Relaxed structures: Ac2SnAt2

In a sheet of Ac2SnAt2, one Sn atom in 7 was replaced by Ge or As. All runs used one cell of 35 atoms, in which the atoms and the in-plane lattice relaxed.

A sheet of Ac2SnAt2, relaxed in r2SCAN (our DFT code):
35
Lattice="9.7349 8.4307 0 -12.1687 4.2153 0 0 0 21.0332" pbc="T T F"
At -4.867 2.81 6.528
At 0 2.81 6.528
At -7.301 7.026 6.528
At -2.434 7.026 6.528
At 2.434 7.026 6.528
At 7.301 7.026 6.528
At 0 11.241 6.528
Ac -2.434 1.405 8.689
Ac -9.735 5.62 8.689
Ac -4.867 5.62 8.689
Ac 0 5.62 8.689
Ac 4.867 5.62 8.689
Ac -2.434 9.836 8.689
Ac 2.434 9.836 8.689
Sn 0 0 10.517
Sn -7.301 4.215 10.517
Sn -2.434 4.215 10.517
Sn 2.434 4.215 10.517
Sn -4.867 8.431 10.517
Sn 0 8.431 10.517
Sn 4.867 8.431 10.517
Ac -4.867 2.81 12.344
Ac 0 2.81 12.344
Ac -7.301 7.026 12.344
Ac -2.434 7.026 12.344
Ac 2.434 7.026 12.344
Ac 7.301 7.026 12.344
Ac 0 11.241 12.344
At -2.434 1.405 14.505
At -9.735 5.62 14.505
At -4.867 5.62 14.505
At 0 5.62 14.505
At 4.867 5.62 14.505
At -2.434 9.836 14.505
At 2.434 9.836 14.505

A sheet of Ac2SnAt2, relaxed in PBEsol (our DFT code):
35
Lattice="9.5628 8.2816 0 -11.9535 4.1408 0 0 0 21.0332" pbc="T T F"
At -4.781 2.761 6.578
At 0 2.761 6.578
At -7.172 6.901 6.578
At -2.391 6.901 6.578
At 2.391 6.901 6.578
At 7.172 6.901 6.578
At 0 11.042 6.578
Ac -2.391 1.38 8.697
Ac -9.563 5.521 8.697
Ac -4.781 5.521 8.697
Ac 0 5.521 8.697
Ac 4.781 5.521 8.697
Ac -2.391 9.662 8.697
Ac 2.391 9.662 8.697
Sn 0 0 10.517
Sn -7.172 4.141 10.517
Sn -2.391 4.141 10.517
Sn 2.391 4.141 10.517
Sn -4.781 8.282 10.517
Sn 0 8.282 10.517
Sn 4.781 8.282 10.517
Ac -4.781 2.761 12.336
Ac 0 2.761 12.336
Ac -7.172 6.901 12.336
Ac -2.391 6.901 12.336
Ac 2.391 6.901 12.336
Ac 7.172 6.901 12.336
Ac 0 11.042 12.336
At -2.391 1.38 14.456
At -9.563 5.521 14.456
At -4.781 5.521 14.456
At 0 5.521 14.456
At 4.781 5.521 14.456
At -2.391 9.662 14.456
At 2.391 9.662 14.456

A sheet of Ac2SnAt2, relaxed in r2SCAN+D3(BJ)-ATM (our DFT code):
35
Lattice="9.6883 8.3903 0 -12.1104 4.1952 0 0 0 21.0332" pbc="T T F"
At -4.844 2.797 6.526
At 0 2.797 6.526
At -7.266 6.992 6.526
At -2.422 6.992 6.526
At 2.422 6.992 6.526
At 7.266 6.992 6.526
At 0 11.187 6.526
Ac -2.422 1.398 8.689
Ac -9.688 5.594 8.689
Ac -4.844 5.594 8.689
Ac 0 5.594 8.689
Ac 4.844 5.594 8.689
Ac -2.422 9.789 8.689
Ac 2.422 9.789 8.689
Sn 0 0 10.517
Sn -7.266 4.195 10.517
Sn -2.422 4.195 10.517
Sn 2.422 4.195 10.517
Sn -4.844 8.39 10.517
Sn 0 8.39 10.517
Sn 4.844 8.39 10.517
Ac -4.844 2.797 12.344
Ac 0 2.797 12.344
Ac -7.266 6.992 12.344
Ac -2.422 6.992 12.344
Ac 2.422 6.992 12.344
Ac 7.266 6.992 12.344
Ac 0 11.187 12.344
At -2.422 1.398 14.507
At -9.688 5.594 14.507
At -4.844 5.594 14.507
At 0 5.594 14.507
At 4.844 5.594 14.507
At -2.422 9.789 14.507
At 2.422 9.789 14.507

A sheet of Ac2SnAt2, relaxed in HISS (our DFT code):
35
Lattice="9.727 8.4238 0 -12.1587 4.2119 0 0 0 21.0332" pbc="T T F"
At -4.863 2.808 6.559
At 0 2.808 6.559
At -7.295 7.02 6.559
At -2.432 7.02 6.559
At 2.432 7.02 6.559
At 7.295 7.02 6.559
At 0 11.232 6.559
Ac -2.432 1.404 8.699
Ac -9.727 5.616 8.699
Ac -4.863 5.616 8.699
Ac 0 5.616 8.699
Ac 4.863 5.616 8.699
Ac -2.432 9.828 8.699
Ac 2.432 9.828 8.699
Sn 0 0 10.517
Sn -7.295 4.212 10.517
Sn -2.432 4.212 10.517
Sn 2.432 4.212 10.517
Sn -4.863 8.424 10.517
Sn 0 8.424 10.517
Sn 4.863 8.424 10.517
Ac -4.863 2.808 12.334
Ac 0 2.808 12.334
Ac -7.295 7.02 12.334
Ac -2.432 7.02 12.334
Ac 2.432 7.02 12.334
Ac 7.295 7.02 12.334
Ac 0 11.232 12.334
At -2.432 1.404 14.474
At -9.727 5.616 14.474
At -4.863 5.616 14.474
At 0 5.616 14.474
At 4.863 5.616 14.474
At -2.432 9.828 14.474
At 2.432 9.828 14.474

A sheet of Ac2SnAt2, relaxed in HSE06 (VASP):
35
Lattice="9.707 8.4065 0 -12.1338 4.2033 0 0 0 21.0332" pbc="T T F"
At -4.853 2.802 6.554
At 0 2.802 6.554
At -7.28 7.005 6.554
At -2.427 7.005 6.554
At 2.427 7.005 6.554
At 7.28 7.005 6.554
At 0 11.209 6.554
Ac -2.427 1.401 8.696
Ac -9.707 5.604 8.696
Ac -4.854 5.604 8.696
Ac 0 5.604 8.696
Ac 4.854 5.604 8.696
Ac -2.427 9.808 8.696
Ac 2.427 9.808 8.696
Sn 0 0 10.517
Sn -7.28 4.203 10.517
Sn -2.427 4.203 10.517
Sn 2.427 4.203 10.517
Sn -4.854 8.407 10.517
Sn 0 8.407 10.517
Sn 4.854 8.407 10.517
Ac -4.853 2.802 12.337
Ac 0 2.802 12.337
Ac -7.28 7.005 12.337
Ac -2.427 7.005 12.337
Ac 2.427 7.005 12.337
Ac 7.28 7.005 12.337
Ac 0 11.209 12.337
At -2.427 1.401 14.479
At -9.707 5.604 14.479
At -4.854 5.604 14.479
At 0 5.604 14.479
At 4.854 5.604 14.479
At -2.427 9.808 14.479
At 2.427 9.808 14.479

Ge substituting for Sn in a sheet of Ac2SnAt2, 1 in 7, relaxed in r2SCAN (our DFT code):
35
Lattice="9.6881 8.3901 0 -12.1101 4.1951 0 0 0 21.0332" pbc="T T F"
At -4.788 2.77 6.546
At -0.005 2.787 6.522
At -7.317 6.957 6.546
At 2.422 6.992 6.513
At 7.277 6.992 6.522
At -2.427 7.054 6.546
At -0.006 11.196 6.522
Ac -2.354 1.355 8.74
Ac -9.759 5.556 8.74
Ac -4.844 5.593 8.676
Ac -0.01 5.603 8.68
Ac 4.841 5.58 8.68
Ac 2.436 9.793 8.68
Ac -2.419 9.868 8.74
Ge 0 0 10.517
Sn -7.276 4.203 10.517
Sn -2.424 4.183 10.517
Sn 2.41 4.191 10.517
Sn -4.832 8.395 10.517
Sn 0.002 8.402 10.517
Sn 4.854 8.382 10.517
Ac -0.003 2.717 12.293
Ac 7.337 7.029 12.293
Ac -0.068 11.23 12.293
Ac -4.858 2.792 12.353
Ac -7.263 7.006 12.353
Ac -2.412 6.982 12.353
Ac 2.422 6.992 12.357
At -2.416 1.389 14.511
At 0.005 5.531 14.487
At -9.699 5.593 14.511
At -4.844 5.593 14.52
At 4.895 5.629 14.487
At -2.417 9.798 14.511
At 2.366 9.815 14.487

Ge substituting for Sn in a sheet of Ac2SnAt2, 1 in 7, relaxed in PBEsol (our DFT code):
35
Lattice="9.5154 8.2405 0 -11.8942 4.1203 0 0 0 21.0332" pbc="T T F"
At -4.694 2.716 6.596
At -0.005 2.739 6.568
At -7.195 6.828 6.596
At -2.384 6.938 6.596
At 2.379 6.867 6.561
At 7.145 6.867 6.568
At -0.004 10.995 6.568
Ac -2.309 1.33 8.75
Ac -9.588 5.455 8.75
Ac -4.758 5.494 8.682
Ac -0.01 5.501 8.686
Ac 4.756 5.481 8.686
Ac 2.39 9.619 8.686
Ac -2.376 9.697 8.75
Ge 0 0 10.517
Sn -7.141 4.129 10.517
Sn -2.384 4.112 10.517
Sn 2.369 4.12 10.517
Sn -4.748 8.241 10.517
Sn 0.005 8.249 10.517
Sn 4.763 8.232 10.517
Ac -4.769 2.742 12.347
Ac -0.003 2.664 12.283
Ac -7.135 6.88 12.347
Ac -2.369 6.86 12.347
Ac 7.21 6.906 12.283
Ac -0.07 11.031 12.283
Ac 2.379 6.867 12.351
At 0.005 5.423 14.437
At 4.816 5.533 14.437
At 2.315 9.645 14.437
At -2.375 1.366 14.465
At -9.524 5.494 14.465
At -4.758 5.494 14.472
At -2.374 9.622 14.465

Ge substituting for Sn in a sheet of Ac2SnAt2, 1 in 7, relaxed in r2SCAN+D3(BJ)-ATM (our DFT code):
35
Lattice="9.6417 8.3499 0 -12.0521 4.175 0 0 0 21.0332" pbc="T T F"
At -4.764 2.756 6.545
At -0.005 2.774 6.521
At -7.283 6.922 6.545
At -2.416 7.021 6.545
At 2.41 6.958 6.512
At 7.242 6.958 6.521
At -0.005 11.142 6.521
Ac -2.343 1.349 8.74
Ac -9.713 5.53 8.74
Ac -4.821 5.567 8.675
Ac -0.011 5.576 8.68
Ac 4.818 5.553 8.68
Ac 2.424 9.746 8.68
Ac -2.407 9.822 8.74
Ge 0 0 10.517
Sn -7.24 4.183 10.516
Sn -2.413 4.163 10.516
Sn 2.399 4.172 10.517
Sn 4.829 8.342 10.517
Sn -4.809 8.353 10.516
Sn 0.003 8.361 10.517
Ac -0.004 2.703 12.293
Ac 7.302 6.995 12.293
Ac -0.067 11.176 12.293
Ac -4.834 2.779 12.354
Ac -2.4 6.949 12.354
Ac -7.228 6.972 12.354
Ac 2.41 6.958 12.358
At -2.405 1.383 14.512
At 0.005 5.504 14.489
At -9.652 5.567 14.512
At -4.821 5.567 14.521
At 4.873 5.602 14.489
At -2.405 9.751 14.512
At 2.353 9.769 14.489

Ge substituting for Sn in a sheet of Ac2SnAt2, 1 in 7, relaxed in HISS (our DFT code):
35
Lattice="9.6767 8.3803 0 -12.0959 4.1901 0 0 0 21.0332" pbc="T T F"
At 2.419 6.984 6.544
At -4.781 2.765 6.575
At -0.005 2.783 6.55
At -7.311 6.948 6.575
At -2.423 7.048 6.575
At 7.269 6.984 6.55
At -0.006 11.183 6.55
Ac -2.35 1.353 8.749
Ac -9.749 5.549 8.749
Ac -4.838 5.587 8.683
Ac -0.011 5.596 8.689
Ac 4.836 5.573 8.689
Ac 2.432 9.782 8.689
Ac -2.415 9.859 8.749
Ge 0 0 10.517
Sn -7.265 4.198 10.516
Sn -2.422 4.179 10.516
Sn 2.408 4.188 10.517
Sn -4.827 8.383 10.516
Sn 0.003 8.391 10.517
Sn 4.846 8.372 10.517
Ac -0.004 2.712 12.285
Ac -4.851 2.789 12.345
Ac -7.255 6.997 12.345
Ac -2.409 6.975 12.345
Ac 7.33 7.021 12.285
Ac -0.069 11.218 12.285
Ac 2.419 6.984 12.35
At -2.413 1.387 14.483
At 0.004 5.523 14.459
At -9.688 5.586 14.483
At -4.838 5.587 14.49
At 4.892 5.622 14.459
At -2.414 9.787 14.483
At 2.362 9.806 14.459

Ge substituting for Sn in a sheet of Ac2SnAt2, 1 in 7, relaxed in HSE06 (VASP):
35
Lattice="9.656 8.3623 0 -12.07 4.1812 0 0 0 21.0332" pbc="T T F"
At -0.005 2.778 6.544
At 2.414 6.969 6.537
At 7.253 6.969 6.544
At -0.006 11.159 6.544
At -4.771 2.759 6.569
At -7.295 6.934 6.569
At -2.418 7.032 6.569
Ac -2.346 1.35 8.745
Ac -9.728 5.538 8.745
Ac -4.828 5.575 8.68
Ac -0.01 5.583 8.686
Ac 4.826 5.562 8.686
Ac -2.41 9.837 8.745
Ac 2.427 9.761 8.686
Ge 0 0 10.517
Sn -7.25 4.19 10.516
Sn -2.418 4.17 10.516
Sn 2.403 4.179 10.517
Sn -4.817 8.365 10.516
Sn 0.004 8.373 10.517
Sn 4.836 8.354 10.517
Ac -0.004 2.706 12.288
Ac -4.841 2.783 12.347
Ac -7.24 6.982 12.347
Ac -2.404 6.96 12.347
Ac 7.314 7.006 12.288
Ac -0.068 11.194 12.288
Ac 2.414 6.969 12.353
At -2.408 1.384 14.489
At 0.004 5.512 14.465
At -9.667 5.575 14.489
At -4.828 5.575 14.496
At 4.881 5.61 14.465
At -2.409 9.766 14.489
At 2.357 9.784 14.465

As substituting for Sn in a sheet of Ac2SnAt2, 1 in 7, spin-polarized, relaxed in r2SCAN (our DFT code):
35
Lattice="9.6444 8.3523 0 -12.0555 4.1762 0 0 0 21.0332" pbc="T T F"
At -0.004 2.747 6.521
At -4.754 2.756 6.525
At -7.291 6.915 6.525
At -2.421 7.033 6.525
At 2.411 6.96 6.49
At 7.268 6.975 6.521
At -0.03 11.159 6.521
Ac -2.375 1.369 8.736
Ac -9.682 5.548 8.736
Ac -4.822 5.568 8.677
Ac -0.008 5.575 8.671
Ac 4.821 5.558 8.671
Ac 2.421 9.748 8.671
Ac -2.41 9.787 8.736
As 0 0 10.517
Sn -7.249 4.184 10.518
Sn -2.41 4.159 10.518
Sn 2.396 4.167 10.515
Sn 4.838 8.344 10.515
Sn -4.808 8.362 10.518
Sn -0.001 8.37 10.515
Ac -0.001 2.741 12.297
Ac 7.271 6.981 12.297
Ac -0.037 11.159 12.297
Ac -4.832 2.78 12.362
Ac -7.232 6.97 12.362
Ac -2.403 6.954 12.362
Ac 2.411 6.96 12.356
At -2.381 1.37 14.512
At 0.01 5.495 14.508
At -9.679 5.553 14.512
At -4.822 5.568 14.544
At 4.88 5.613 14.508
At -2.407 9.782 14.512
At 2.343 9.772 14.508

As substituting for Sn in a sheet of Ac2SnAt2, 1 in 7, spin-polarized, relaxed in PBEsol (our DFT code):
35
Lattice="9.4641 8.1961 0 -11.8301 4.0981 0 0 0 21.0332" pbc="T T F"
At 2.366 6.83 6.534
At -4.657 2.699 6.57
At -0.004 2.697 6.561
At -7.164 6.782 6.57
At 7.131 6.844 6.561
At -2.375 6.911 6.57
At -0.029 10.95 6.561
Ac -2.32 1.339 8.748
Ac -9.511 5.438 8.748
Ac -4.732 5.464 8.677
Ac -0.009 5.467 8.673
Ac 4.734 5.455 8.673
Ac -2.365 9.615 8.748
Ac 2.373 9.568 8.673
As 0 0 10.517
Sn -7.106 4.107 10.518
Sn -2.37 4.087 10.518
Sn 2.354 4.096 10.515
Sn -4.72 8.198 10.518
Sn 0.004 8.207 10.515
Sn 4.74 8.187 10.515
Ac -0.001 2.679 12.285
Ac 7.145 6.856 12.285
Ac -0.046 10.955 12.285
Ac -4.739 2.726 12.36
Ac -7.1 6.839 12.36
Ac -2.358 6.827 12.36
Ac 2.366 6.83 12.356
At -2.337 1.345 14.472
At 0.009 5.383 14.463
At -9.497 5.45 14.472
At -4.732 5.464 14.499
At 4.798 5.512 14.463
At -2.362 9.598 14.472
At 2.291 9.595 14.463

As substituting for Sn in a sheet of Ac2SnAt2, 1 in 7, spin-polarized, relaxed in r2SCAN+D3(BJ)-ATM (our DFT code):
35
Lattice="9.5969 8.3112 0 -11.9961 4.1556 0 0 0 21.0332" pbc="T T F"
At -4.73 2.743 6.523
At -0.004 2.734 6.52
At -7.256 6.881 6.523
At 2.399 6.926 6.488
At 7.231 6.94 6.52
At -2.409 6.999 6.523
At -0.029 11.103 6.52
Ac -2.362 1.362 8.736
Ac -9.636 5.52 8.736
Ac -4.798 5.541 8.676
Ac -0.008 5.547 8.67
Ac 4.798 5.531 8.67
Ac -2.398 9.74 8.736
Ac 2.409 9.701 8.67
As 0 0 10.517
Sn -2.399 4.139 10.518
Sn 2.385 4.147 10.515
Sn -7.212 4.164 10.518
Sn -4.784 8.32 10.518
Sn 0 8.328 10.515
Sn 4.813 8.303 10.515
Ac -0.001 2.726 12.297
Ac 7.236 6.947 12.297
Ac -0.037 11.105 12.297
Ac -4.808 2.766 12.363
Ac -7.197 6.936 12.363
Ac -2.391 6.92 12.363
Ac 2.399 6.926 12.357
At -2.37 1.363 14.513
At -9.63 5.527 14.513
At -4.798 5.541 14.545
At 0.01 5.468 14.51
At 4.856 5.586 14.51
At -2.395 9.732 14.513
At 2.331 9.724 14.51
